Relaxed structures from a DFT study of B substituting for Si at the Σ5 (310)[001] symmetric tilt grain boundary in fluorite NiSi2

They can include metastable forms and reference structures, such as a clean host or a free molecule. Learned potentials proposed many of the starting structures, and made any amorphous part.

A periodic cell (BNi56Si111), relaxed in r2SCAN with the first 26 atoms held:
168
Lattice="5.3861 8.5162 0 -5.3861 8.5162 0 0 0 24.5604" pbc="T T T"
Ni -2.555 5.174 0.981
Ni 2.831 5.174 0.981
Si -3.897 9 1.099
Si 1.489 9.001 1.099
Si -1.43 9.138 1.162
Si 3.956 9.138 1.162
Ni 0.074 2.162 1.95
Ni 0.074 10.678 1.95
Ni -0.148 6.167 22.592
Ni -0.148 14.683 22.592
Si -3.992 10.443 22.722
Si 1.394 10.443 22.722
Si -1.388 10.543 22.737
Si 3.998 10.544 22.737
Si -1.474 4.523 23.595
Si -1.474 13.039 23.595
Si 1.407 4.787 23.678
Ni -2.56 8.873 23.684
Ni 2.826 8.874 23.684
Si 1.407 13.303 23.678
Ni -4.142 7.049 24.383
Si -1.248 7.027 24.362
Ni 1.244 7.049 24.383
Si 4.138 7.027 24.362
Si 0.133 2.947 24.469
Si 0.133 11.463 24.469
Si -3.946 6.647 2.034
Si 1.441 6.648 2.033
Si -1.287 6.658 2.143
Si 4.097 6.656 2.144
Si -1.285 3.991 2.637
Si 1.477 3.994 2.644
Si -1.285 12.507 2.636
Si 1.477 12.51 2.645
Ni -2.597 8.311 3.025
Ni 2.79 8.308 3.029
Ni 0.1 5.717 3.661
Si -3.964 10.017 3.693
Si -1.232 10.015 3.726
Si 1.423 10.015 3.693
Si 4.152 10.015 3.725
Ni 0.096 14.23 3.661
Ni -2.596 11.723 4.511
Ni 2.789 11.721 4.513
Si -3.965 7.412 4.593
Si -1.226 7.433 4.63
Si 1.427 7.409 4.6
Si 4.159 7.43 4.637
Si -1.252 4.872 5.335
Si 1.453 4.874 5.336
Si -1.251 13.387 5.342
Si 1.449 13.388 5.335
Ni 0.115 0.617 5.443
Ni 0.118 9.132 5.446
Si -1.259 2.313 6.22
Si -3.905 10.826 6.223
Si -1.254 10.833 6.219
Si 1.478 10.831 6.226
Ni -2.602 6.556 6.272
Ni 2.793 6.556 6.292
Ni 0.107 4.008 7.009
Ni 0.103 12.528 7.019
Si -3.932 8.268 7.122
Si -1.237 8.255 7.123
Si 1.45 8.262 7.125
Si 4.152 8.27 7.131
Si -1.24 5.675 7.921
Si 1.441 5.667 7.939
Ni -2.551 9.944 7.934
Si -1.229 14.193 7.945
Si 1.43 14.209 7.928
Ni 2.82 9.955 7.952
Si 1.476 3.147 8.711
Si -1.224 3.169 8.738
Si 1.457 11.673 8.719
Ni 0.079 7.364 8.78
Si -1.207 11.648 8.76
Ni 0.094 15.916 8.793
Ni -2.589 4.836 9.578
Ni 2.824 4.785 9.595
Si -3.908 9.101 9.64
Si 1.444 9.054 9.611
Si -1.251 9.112 9.796
Si 4.12 9.118 9.8
Ni 0.177 2.353 10.335
Si 4.045 6.575 10.444
Ni 0.172 10.819 10.373
Si -3.928 6.547 10.493
Si 1.434 6.459 10.467
Si -1.335 6.597 10.485
Si 1.496 12.536 11.313
Si -1.391 3.745 11.409
Si 1.571 3.951 11.39
Ni 2.621 8.111 11.408
Ni -2.701 8.233 11.455
Si -1.31 12.216 11.489
Si 1.555 10.075 11.989
Si -4.216 9.99 12.144
Ni 4.111 10.005 12.096
Si -0.065 5.531 12.21
Si -0.062 14.128 12.195
Ni -0.801 10.079 12.62
Ni -2.671 11.799 13.341
Ni 2.555 11.851 13.284
Si 1.377 7.899 13.388
Si 3.904 8.038 13.385
Si -3.919 7.915 13.45
Si -1.43 8.095 13.487
Ni -0.052 6.307 14.249
Ni -0.051 14.896 14.239
Si 0.985 10.364 14.266
Si 3.949 10.4 14.317
B -1.536 10.326 14.497
Si -3.966 10.389 14.459
Si -1.469 4.493 14.916
Si 1.339 4.508 14.923
Si -1.453 13.036 14.936
Si 1.265 13.016 14.912
Ni 2.52 8.765 15.233
Ni -2.753 8.711 15.313
Ni -0.056 2.778 15.922
Si 3.934 7.051 15.933
Ni -0.156 11.339 15.928
Si -4.131 7.021 16.001
Si -1.407 7 15.963
Si 1.241 7.027 15.994
Ni -2.78 5.298 16.772
Ni 2.609 5.34 16.796
Si 3.941 9.621 16.814
Si -1.413 9.658 16.812
Si -4.143 9.588 16.905
Si 1.207 9.637 16.859
Si -1.426 3.639 17.583
Si 1.271 3.652 17.594
Si -1.449 12.182 17.611
Si 1.247 12.154 17.582
Ni -0.115 7.922 17.697
Ni -0.132 16.423 17.688
Si -1.464 6.208 18.479
Si 1.264 6.225 18.482
Si 3.923 6.209 18.494
Ni -2.766 10.486 18.534
Ni 2.616 10.48 18.52
Si 1.261 14.722 18.468
Ni -0.086 4.511 19.266
Ni -0.082 13.023 19.278
Si -4.137 8.776 19.368
Si -1.431 8.782 19.382
Si 1.257 8.777 19.366
Si 3.948 8.777 19.382
Si -1.408 2.83 20.179
Si 1.261 2.843 20.186
Ni -2.818 7.091 20.19
Ni 2.573 7.092 20.207
Si -1.404 11.344 20.188
Si 1.266 11.356 20.181
Ni -0.047 1.133 21.045
Si -1.448 5.373 20.961
Si 1.246 5.358 20.99
Ni -0.04 9.647 21.049
Si -1.446 13.887 20.966
Si 1.247 13.874 20.991
Ni -2.774 12.22 21.834
Ni 2.614 12.22 21.833
Si -1.421 7.946 21.866
Si 3.966 7.948 21.873
Si -4.082 7.912 22.081
Si 1.306 7.913 22.083

A periodic cell (BNi56Si111), relaxed in r2SCAN with the first 26 atoms held:
168
Lattice="5.3861 8.5162 0 -5.3861 8.5162 0 0 0 24.5604" pbc="T T T"
Ni -2.555 5.174 0.981
Ni 2.831 5.174 0.981
Si -3.897 9 1.099
Si 1.489 9.001 1.099
Si -1.43 9.138 1.162
Si 3.956 9.138 1.162
Ni 0.074 2.162 1.95
Ni 0.074 10.678 1.95
Ni -0.148 6.167 22.592
Ni -0.148 14.683 22.592
Si -3.992 10.443 22.722
Si 1.394 10.443 22.722
Si -1.388 10.543 22.737
Si 3.998 10.544 22.737
Si -1.474 4.523 23.595
Si -1.474 13.039 23.595
Si 1.407 4.787 23.678
Ni -2.56 8.873 23.684
Ni 2.826 8.874 23.684
Si 1.407 13.303 23.678
Ni -4.142 7.049 24.383
Si -1.248 7.027 24.362
Ni 1.244 7.049 24.383
Si 4.138 7.027 24.362
Si 0.133 2.947 24.469
Si 0.133 11.463 24.469
Si -3.952 6.647 2.032
Si 1.434 6.647 2.032
Si -1.3 6.663 2.142
Si 4.085 6.665 2.143
Si -1.293 3.991 2.632
Si 1.466 3.994 2.648
Si -1.295 12.506 2.641
Si 1.468 12.515 2.64
Ni -2.609 8.316 3.021
Ni 2.777 8.315 3.027
Ni 0.083 5.718 3.653
Si -3.976 10.02 3.707
Si -1.251 10.022 3.723
Si 1.409 10.018 3.696
Si 4.143 10.022 3.721
Ni 0.084 14.237 3.656
Ni -2.621 11.719 4.52
Ni 2.773 11.728 4.503
Si -3.982 7.422 4.588
Si -1.244 7.435 4.629
Si 1.401 7.414 4.59
Si 4.143 7.437 4.634
Si -1.269 4.877 5.332
Si 1.429 4.871 5.329
Si -1.277 13.391 5.326
Si 1.432 13.392 5.328
Ni 0.102 0.627 5.443
Ni 0.093 9.137 5.442
Si -1.27 2.322 6.205
Si -1.292 10.829 6.222
Si 1.459 10.831 6.213
Si 1.45 2.343 6.297
Ni -2.625 6.565 6.266
Ni 2.755 6.553 6.269
Ni 0.088 4.014 7.005
Ni 0.077 12.526 6.997
Si -3.964 8.271 7.119
Si -1.281 8.286 7.12
Si 1.428 8.258 7.118
Si 4.12 8.258 7.11
Si 1.392 5.629 7.919
Si -1.257 5.681 7.905
Ni -2.619 9.978 7.948
Ni 2.816 9.954 7.921
Si -1.283 14.175 7.915
Si 1.403 14.197 7.91
B 1.399 3.167 8.596
Si -1.192 3.162 8.694
Si -1.296 11.667 8.709
Si 1.449 11.667 8.682
Ni 0.042 7.39 8.765
Ni 0.04 15.885 8.767
Ni -2.596 4.806 9.544
Ni 2.719 4.753 9.517
Si -3.959 9.087 9.578
Si 1.427 9.087 9.583
Si -1.31 9.129 9.788
Si 4.125 9.143 9.781
Ni 0.252 2.39 10.21
Ni 0.149 10.863 10.294
Si -3.985 6.487 10.445
Si 1.395 6.477 10.434
Si -1.38 6.578 10.436
Si 3.976 6.552 10.409
Si -1.354 3.722 11.343
Si 1.483 3.993 11.279
Si 1.494 12.499 11.293
Ni -2.804 8.149 11.395
Ni 2.584 8.159 11.377
Si -1.411 12.245 11.36
Si -4.082 10.034 12.024
Ni 4.204 9.994 12.045
Ni -1.233 9.987 12.092
Si 1.244 9.999 12.062
Si -0.102 5.566 12.182
Si -0.121 14.076 12.16
Ni -2.816 11.865 13.243
Ni 2.594 11.855 13.224
Si 3.929 8.04 13.346
Si -3.947 7.908 13.42
Si 1.457 7.894 13.419
Si -1.471 8.035 13.366
Ni -0.052 6.361 14.219
Ni -0.055 14.867 14.205
Si -1.42 10.394 14.296
Si 3.985 10.384 14.272
Si -4.083 10.369 14.385
Si 1.329 10.381 14.398
Si -1.448 4.523 14.9
Si 1.312 4.528 14.898
Si -1.453 13.039 14.903
Si 1.319 13.044 14.883
Ni -2.769 8.726 15.284
Ni 2.634 8.726 15.276
Ni -0.068 2.8 15.912
Si 3.992 7.016 15.95
Ni -0.062 11.315 15.912
Si -4.127 7.015 15.978
Si -1.399 7.023 15.953
Si 1.268 7.021 15.982
Ni -2.76 5.312 16.766
Ni 2.628 5.313 16.771
Si -1.392 9.622 16.848
Si 3.995 9.622 16.849
Si -4.129 9.604 16.891
Si 1.264 9.601 16.887
Si -1.419 3.644 17.585
Si 1.285 3.642 17.589
Si -1.415 12.16 17.586
Si 1.286 12.159 17.591
Ni -0.085 7.902 17.698
Ni -0.087 16.415 17.7
Si -1.446 6.203 18.478
Si 1.288 6.203 18.474
Ni -2.748 10.478 18.534
Ni 2.637 10.476 18.534
Si -1.447 14.719 18.482
Si 1.288 14.718 18.473
Ni -0.072 4.501 19.263
Ni -0.07 13.017 19.266
Si -4.113 8.77 19.377
Si -1.413 8.77 19.384
Si 1.273 8.77 19.378
Si 3.972 8.768 19.384
Si -1.395 2.829 20.188
Si 1.276 2.837 20.184
Ni -2.796 7.084 20.197
Ni 2.588 7.084 20.199
Si -1.395 11.346 20.189
Si 1.276 11.352 20.184
Ni -0.035 1.13 21.047
Si -1.435 5.363 20.96
Si 1.251 5.356 20.989
Ni -0.035 9.647 21.048
Si -1.436 13.88 20.961
Si 1.253 13.874 20.989
Ni -2.77 12.22 21.835
Ni 2.616 12.22 21.834
Si -1.414 7.947 21.872
Si 3.972 7.947 21.873
Si -4.074 7.908 22.079
Si 1.311 7.908 22.081

A slab (BNi56Si111), relaxed in r2SCAN with the first 26 atoms held:
168
Lattice="5.3861 8.5162 0 -5.3861 8.5162 0 0 0 37.64" pbc="T T F"
Ni -0.23 6.217 18.13
Ni -0.23 14.733 18.13
Si -4.056 10.479 18.212
Si 1.33 10.479 18.212
Si -1.439 10.577 18.234
Si 3.947 10.577 18.234
Si -1.525 4.531 19.101
Si -1.525 13.046 19.101
Si 1.354 4.805 19.171
Ni -2.628 8.946 19.198
Ni 2.758 8.946 19.198
Si 1.354 13.321 19.171
Ni -4.043 7.02 19.839
Si -1.496 6.996 19.829
Ni 1.343 7.019 19.839
Si 3.89 6.996 19.829
Si 0.082 2.97 19.974
Si 0.082 11.487 19.974
Ni -2.606 5.163 21.07
Ni 2.78 5.162 21.07
Si -3.947 8.991 21.174
Si 1.439 8.991 21.174
Si -1.452 9.127 21.224
Si 3.934 9.127 21.224
Ni 0.034 2.175 22.011
Ni 0.034 10.691 22.011
Si 2.574 12.702 6.522
Si 2.296 3.722 6.591
Si 1.243 10.934 7.271
Si -0.974 3.146 7.649
Si -1.022 11.676 7.623
B 1.025 2.678 7.789
Si 0.856 4.897 8.046
Si 0.823 13.419 8.04
Ni -0.13 1.066 8.239
Ni -0.113 9.495 8.234
Si -4.043 7.902 8.912
Si -1.602 7.862 8.908
Si 1.36 7.873 8.929
Si 3.792 7.894 8.914
Ni 2.532 12.035 8.999
Ni -2.836 12.041 9.051
Ni -0.072 6.202 9.726
Ni -0.086 14.739 9.728
Si -4.142 10.36 9.816
Si -1.476 10.36 9.814
Si 1.225 10.368 9.843
Si 3.866 10.36 9.825
Si -1.468 4.516 10.523
Si 1.223 4.49 10.62
Si -1.47 13.045 10.556
Si 1.212 13.004 10.583
Ni -2.813 8.76 10.797
Ni 2.549 8.761 10.815
Si -4.188 7.047 11.428
Si -1.438 7.033 11.397
Si 1.188 7.04 11.445
Si 3.936 7.041 11.399
Ni -0.125 2.773 11.493
Ni -0.124 11.305 11.509
Ni -2.818 5.374 12.306
Ni 2.568 5.383 12.332
Si -4.176 9.614 12.384
Si -1.468 9.632 12.377
Si 1.198 9.618 12.396
Si 3.918 9.629 12.381
Si -1.484 3.666 13.121
Si 1.23 3.666 13.143
Si -1.485 12.189 13.132
Si 1.236 12.186 13.147
Ni -0.154 7.903 13.18
Ni -0.146 16.417 13.17
Si -1.511 6.24 14.014
Si 1.222 6.246 14.012
Si 3.88 6.244 14.024
Si 1.225 14.755 13.999
Ni -2.818 10.509 14.059
Ni 2.57 10.507 14.062
Ni -0.135 4.533 14.794
Ni -0.13 13.049 14.8
Si -4.18 8.795 14.865
Si -1.476 8.793 14.882
Si 1.204 8.794 14.87
Si 3.914 8.792 14.881
Si -1.453 2.858 15.702
Si 1.207 2.864 15.706
Ni -2.866 7.13 15.728
Ni 2.523 7.134 15.734
Si -1.454 11.375 15.702
Si 1.209 11.379 15.708
Ni -0.097 1.147 16.544
Si -1.5 5.407 16.48
Si 1.181 5.405 16.517
Ni -0.099 9.664 16.546
Si -1.498 13.924 16.483
Si 1.182 13.921 16.519
Ni -2.831 12.258 17.335
Ni 2.557 12.257 17.337
Si -1.476 7.992 17.391
Si 3.912 7.994 17.394
Si -4.136 7.938 17.6
Si 1.25 7.939 17.602
Si -4.003 6.657 22.083
Si 1.383 6.657 22.083
Si -1.303 6.674 22.176
Si 4.083 6.674 22.176
Si -1.335 3.992 22.71
Si 1.429 3.997 22.71
Si -1.335 12.508 22.71
Si 1.429 12.513 22.71
Ni -2.645 8.307 23.074
Ni 2.741 8.307 23.074
Ni 0.05 5.702 23.704
Si -4.003 10.021 23.746
Si 1.383 10.021 23.746
Ni 0.05 14.219 23.704
Si -1.296 10.025 23.768
Si 4.091 10.024 23.768
Si -4.013 7.399 24.64
Si 1.373 7.399 24.64
Ni -2.651 11.719 24.561
Ni 2.735 11.719 24.56
Si -1.278 7.413 24.668
Si 4.108 7.413 24.668
Ni 0.055 0.622 25.442
Si 1.382 4.849 25.398
Si -1.289 4.851 25.392
Ni 0.054 9.139 25.442
Si -1.289 13.367 25.392
Si 1.382 13.365 25.398
Si -1.313 2.313 26.279
Si 1.408 2.314 26.28
Ni -2.649 6.515 26.29
Ni 2.737 6.515 26.29
Si -1.313 10.829 26.28
Si 1.408 10.83 26.28
Ni 0.044 3.988 27.087
Si -3.962 8.264 27.103
Si -1.328 8.264 27.104
Si 1.424 8.264 27.103
Si 4.058 8.264 27.103
Ni 0.045 12.504 27.087
Ni -2.643 9.94 27.924
Ni 2.744 9.94 27.924
Si -1.293 5.668 27.983
Si 1.383 5.668 27.982
Si -1.293 14.184 27.982
Si 1.383 14.184 27.982
Ni 0.045 7.409 28.638
Ni 0.044 15.925 28.638
Si -1.333 3.154 28.884
Si 1.426 3.151 28.878
Si -1.333 11.67 28.884
Si 1.426 11.668 28.878
Ni -2.649 4.889 29.619
Ni 2.737 4.888 29.618
Si -3.996 9.031 29.715
Si -1.296 9.032 29.721
Si 1.39 9.031 29.714
Si 4.09 9.033 29.72
Ni 0.049 2.18 30.316
Ni 0.049 10.696 30.316
Si -1.155 6.486 30.467
Si 1.248 6.484 30.468
Si -1.157 15.002 30.468
Si 1.246 15 30.468
Ni -2.648 7.993 31.139
Ni 2.738 7.996 31.139

A slab (BNi56Si111), relaxed in r2SCAN with the first 26 atoms held:
168
Lattice="5.3861 8.5162 0 -5.3861 8.5162 0 0 0 37.64" pbc="T T F"
Ni -0.23 6.217 18.13
Ni -0.23 14.733 18.13
Si -4.056 10.479 18.212
Si 1.33 10.479 18.212
Si -1.439 10.577 18.234
Si 3.947 10.577 18.234
Si -1.525 4.531 19.101
Si -1.525 13.046 19.101
Si 1.354 4.805 19.171
Ni -2.628 8.946 19.198
Ni 2.758 8.946 19.198
Si 1.354 13.321 19.171
Ni -4.043 7.02 19.839
Si -1.496 6.996 19.829
Ni 1.343 7.019 19.839
Si 3.89 6.996 19.829
Si 0.082 2.97 19.974
Si 0.082 11.487 19.974
Ni -2.606 5.163 21.07
Ni 2.78 5.162 21.07
Si -3.947 8.991 21.174
Si 1.439 8.991 21.174
Si -1.452 9.127 21.224
Si 3.934 9.127 21.224
Ni 0.034 2.175 22.011
Ni 0.034 10.691 22.011
Si 2.493 12.72 6.559
Si -2.54 12.535 6.673
Si 1.248 2.417 7.251
Si 0.813 11.31 7.386
Si -0.989 3.194 7.647
B -1.17 11.442 7.857
Si 0.933 4.873 8.005
Si 0.979 13.622 8.142
Ni -0.111 0.992 8.241
Ni -0.167 9.526 8.245
Si -4.039 7.862 8.902
Si -1.606 7.86 8.92
Si 1.356 7.907 8.904
Si 3.788 7.878 8.922
Ni -2.798 12.002 9.019
Ni 2.562 12.085 9.027
Ni -0.052 6.206 9.704
Si -4.155 10.372 9.85
Si -1.485 10.364 9.813
Si 1.243 10.377 9.801
Si 3.892 10.377 9.803
Ni -0.098 14.746 9.778
Si -1.456 13.032 10.541
Si -1.449 4.53 10.554
Si 1.232 4.466 10.571
Si 1.222 13.006 10.621
Ni -2.827 8.749 10.795
Ni 2.564 8.778 10.8
Si -1.432 7.028 11.385
Si 1.202 7.048 11.417
Si 3.928 7.054 11.425
Ni -0.123 2.784 11.509
Si -4.193 7.049 11.467
Ni -0.115 11.295 11.501
Ni -2.808 5.38 12.327
Ni 2.562 5.374 12.307
Si -4.181 9.612 12.385
Si -1.464 9.627 12.37
Si 1.209 9.619 12.386
Si 3.916 9.634 12.38
Si -1.48 3.668 13.135
Si 1.235 3.669 13.146
Si -1.482 12.186 13.12
Si 1.239 12.181 13.149
Ni -0.145 7.898 13.164
Ni -0.154 16.426 13.191
Si -1.501 6.243 14.024
Si 1.223 6.237 14
Si 3.874 6.24 14.016
Si 1.226 14.762 14.009
Ni -2.813 10.505 14.053
Ni 2.571 10.506 14.065
Ni -0.129 4.531 14.803
Ni -0.132 13.052 14.793
Si -4.18 8.798 14.873
Si -1.469 8.791 14.875
Si 1.205 8.793 14.862
Si 3.911 8.795 14.89
Si -1.453 2.858 15.705
Si 1.212 2.861 15.705
Ni -2.861 7.134 15.732
Ni 2.52 7.129 15.727
Si -1.453 11.375 15.698
Si 1.207 11.381 15.707
Ni -0.096 1.149 16.549
Si -1.498 5.407 16.483
Si 1.183 5.403 16.52
Ni -0.097 9.663 16.542
Si -1.498 13.923 16.481
Si 1.182 13.921 16.518
Ni -2.828 12.256 17.335
Ni 2.555 12.259 17.337
Si -1.474 7.995 17.393
Si 3.911 7.992 17.391
Si -4.135 7.939 17.602
Si 1.249 7.938 17.6
Si -4.003 6.656 22.082
Si 1.383 6.656 22.082
Si -1.303 6.674 22.176
Si 4.083 6.674 22.176
Si -1.336 3.991 22.71
Si 1.429 3.996 22.71
Si -1.336 12.507 22.71
Si 1.43 12.512 22.71
Ni -2.645 8.306 23.074
Ni 2.741 8.306 23.074
Ni 0.05 5.701 23.704
Si -4.003 10.019 23.746
Si 1.383 10.019 23.745
Ni 0.05 14.217 23.704
Si -1.296 10.023 23.768
Si 4.09 10.023 23.768
Si -4.013 7.398 24.64
Si 1.373 7.398 24.64
Ni -2.651 11.718 24.561
Ni 2.734 11.717 24.56
Si -1.279 7.411 24.668
Si 4.107 7.411 24.668
Ni 0.054 0.62 25.442
Si -1.29 4.849 25.392
Si 1.381 4.847 25.398
Ni 0.054 9.136 25.442
Si -1.29 13.366 25.392
Si 1.382 13.363 25.398
Si -1.314 2.311 26.279
Si 1.408 2.312 26.28
Ni -2.65 6.513 26.289
Ni 2.736 6.513 26.289
Si -1.314 10.827 26.279
Si 1.407 10.828 26.279
Ni 0.044 3.986 27.086
Si -3.963 8.262 27.103
Si -1.329 8.262 27.103
Si 1.423 8.262 27.103
Si 4.057 8.262 27.103
Ni 0.044 12.502 27.086
Ni -2.643 9.937 27.924
Ni 2.743 9.938 27.924
Si -1.294 5.666 27.982
Si 1.382 5.665 27.982
Si -1.294 14.182 27.982
Si 1.382 14.182 27.982
Ni 0.044 7.406 28.637
Ni 0.044 15.922 28.638
Si 1.425 3.149 28.878
Si -1.334 3.152 28.884
Si -1.334 11.668 28.884
Si 1.425 11.665 28.878
Ni -2.65 4.886 29.619
Ni 2.736 4.886 29.618
Si -3.997 9.029 29.714
Si -1.296 9.03 29.72
Si 1.389 9.029 29.714
Si 4.09 9.031 29.72
Ni 0.048 2.178 30.315
Ni 0.048 10.694 30.316
Si -1.157 6.484 30.467
Si 1.247 6.482 30.468
Si -1.158 15 30.467
Si 1.246 14.998 30.468
Ni -2.649 7.992 31.139
Ni 2.737 7.993 31.139

A slab (BNi56Si111), relaxed in r2SCAN with the first 26 atoms held:
168
Lattice="5.3861 8.5162 0 -5.3861 8.5162 0 0 0 37.64" pbc="T T F"
Ni -0.23 6.217 18.13
Ni -0.23 14.733 18.13
Si -4.056 10.479 18.212
Si 1.33 10.479 18.212
Si -1.439 10.577 18.234
Si 3.947 10.577 18.234
Si -1.525 4.531 19.101
Si -1.525 13.046 19.101
Si 1.354 4.805 19.171
Ni -2.628 8.946 19.198
Ni 2.758 8.946 19.198
Si 1.354 13.321 19.171
Ni -4.043 7.02 19.839
Si -1.496 6.996 19.829
Ni 1.343 7.019 19.839
Si 3.89 6.996 19.829
Si 0.082 2.97 19.974
Si 0.082 11.487 19.974
Ni -2.606 5.163 21.07
Ni 2.78 5.162 21.07
Si -3.947 8.991 21.174
Si 1.439 8.991 21.174
Si -1.452 9.127 21.224
Si 3.934 9.127 21.224
Ni 0.034 2.175 22.011
Ni 0.034 10.691 22.011
Si 2.476 12.622 6.532
Si 1.473 2.596 7.248
B 2.5 4.331 7.242
Si 0.674 11.387 7.445
Si -0.934 3.273 7.626
Si -1.036 13.084 7.929
Si 0.826 4.987 8.044
Ni -0.015 1.116 8.141
Si 1.408 13.995 8.139
Ni -0.108 9.431 8.271
Si -4.046 7.891 8.808
Si 3.852 7.944 8.83
Si -1.584 7.851 8.932
Si 1.413 7.89 8.9
Ni 2.545 12.151 9.008
Ni -2.824 12.021 9.159
Si 3.937 10.432 9.742
Ni -0.188 14.688 9.652
Ni -0.043 6.237 9.766
Si -1.497 10.308 9.8
Si 1.231 10.409 9.764
Si -4.153 10.386 9.872
Si -1.462 4.546 10.578
Si 1.203 4.496 10.649
Si -1.446 12.993 10.612
Si 1.194 13.019 10.613
Ni 2.613 8.819 10.744
Ni -2.892 8.673 10.763
Si -4.252 7.001 11.432
Si -1.446 7.026 11.418
Si 1.238 7.092 11.432
Si 3.933 7.063 11.382
Ni -0.143 2.798 11.519
Ni -0.115 11.279 11.501
Ni -2.843 5.368 12.328
Ni 2.587 5.401 12.326
Si -1.492 9.604 12.322
Si -4.194 9.605 12.369
Si 1.235 9.621 12.362
Si 3.916 9.643 12.377
Si -1.501 3.667 13.146
Si 1.238 3.684 13.139
Si -1.476 12.183 13.136
Ni -0.138 7.917 13.155
Si 1.224 12.167 13.16
Ni -0.167 16.413 13.169
Si -1.508 6.248 14.005
Si 3.88 6.243 14.036
Si 1.223 6.253 14.009
Ni -2.816 10.503 14.027
Si 1.215 14.762 14.014
Ni 2.567 10.497 14.07
Ni -0.131 4.54 14.791
Ni -0.133 13.046 14.809
Si -4.184 8.793 14.855
Si -1.466 8.8 14.869
Si 1.199 8.794 14.866
Si 3.909 8.787 14.883
Si -1.453 2.861 15.703
Si 1.212 2.861 15.693
Ni -2.857 7.137 15.723
Ni 2.516 7.133 15.738
Si -1.462 11.366 15.698
Si 1.209 11.377 15.714
Ni -0.093 1.147 16.539
Si -1.497 5.409 16.48
Si 1.178 5.404 16.52
Ni -0.1 9.664 16.548
Si -1.502 13.922 16.487
Si 1.185 13.924 16.52
Ni -2.834 12.253 17.332
Ni 2.558 12.26 17.338
Si -1.476 7.993 17.39
Si 3.912 7.995 17.392
Si -4.133 7.939 17.601
Si 1.248 7.939 17.604
Si -4.003 6.656 22.082
Si 1.383 6.656 22.082
Si -1.303 6.675 22.176
Si 4.084 6.675 22.176
Si -1.336 3.992 22.71
Si 1.429 3.997 22.71
Si -1.335 12.508 22.71
Si 1.429 12.513 22.71
Ni -2.646 8.307 23.073
Ni 2.741 8.306 23.074
Ni 0.05 5.703 23.704
Si -4.003 10.021 23.746
Si 1.383 10.02 23.745
Ni 0.05 14.219 23.704
Si -1.296 10.025 23.768
Si 4.09 10.024 23.768
Si -4.013 7.399 24.64
Si 1.372 7.399 24.64
Ni -2.651 11.72 24.561
Ni 2.735 11.719 24.56
Si -1.279 7.413 24.668
Si 4.108 7.413 24.668
Ni 0.054 0.622 25.442
Si 1.382 4.85 25.398
Si -1.29 4.851 25.392
Ni 0.053 9.139 25.442
Si -1.29 13.368 25.393
Si 1.382 13.365 25.398
Si -1.314 2.313 26.279
Si 1.407 2.314 26.28
Ni -2.649 6.515 26.29
Ni 2.737 6.516 26.29
Si -1.314 10.829 26.28
Si 1.407 10.83 26.279
Ni 0.044 3.988 27.087
Si -3.963 8.264 27.103
Si -1.329 8.264 27.103
Si 1.423 8.264 27.103
Si 4.057 8.264 27.103
Ni 0.044 12.504 27.087
Ni -2.643 9.94 27.924
Ni 2.743 9.94 27.923
Si -1.293 5.668 27.983
Si 1.383 5.668 27.982
Si -1.293 14.184 27.982
Si 1.383 14.184 27.982
Ni 0.045 7.409 28.638
Ni 0.044 15.925 28.638
Si -1.334 3.154 28.884
Si 1.425 3.151 28.878
Si -1.334 11.67 28.884
Si 1.426 11.668 28.878
Ni -2.649 4.889 29.619
Ni 2.737 4.888 29.618
Si -3.997 9.031 29.714
Si -1.296 9.033 29.721
Si 1.389 9.032 29.714
Si 4.09 9.033 29.72
Ni 0.048 2.18 30.315
Ni 0.048 10.696 30.316
Si -1.156 6.486 30.467
Si 1.247 6.484 30.468
Si -1.158 15.003 30.467
Si 1.245 15 30.468
Ni -2.649 7.993 31.139
Ni 2.737 7.996 31.139
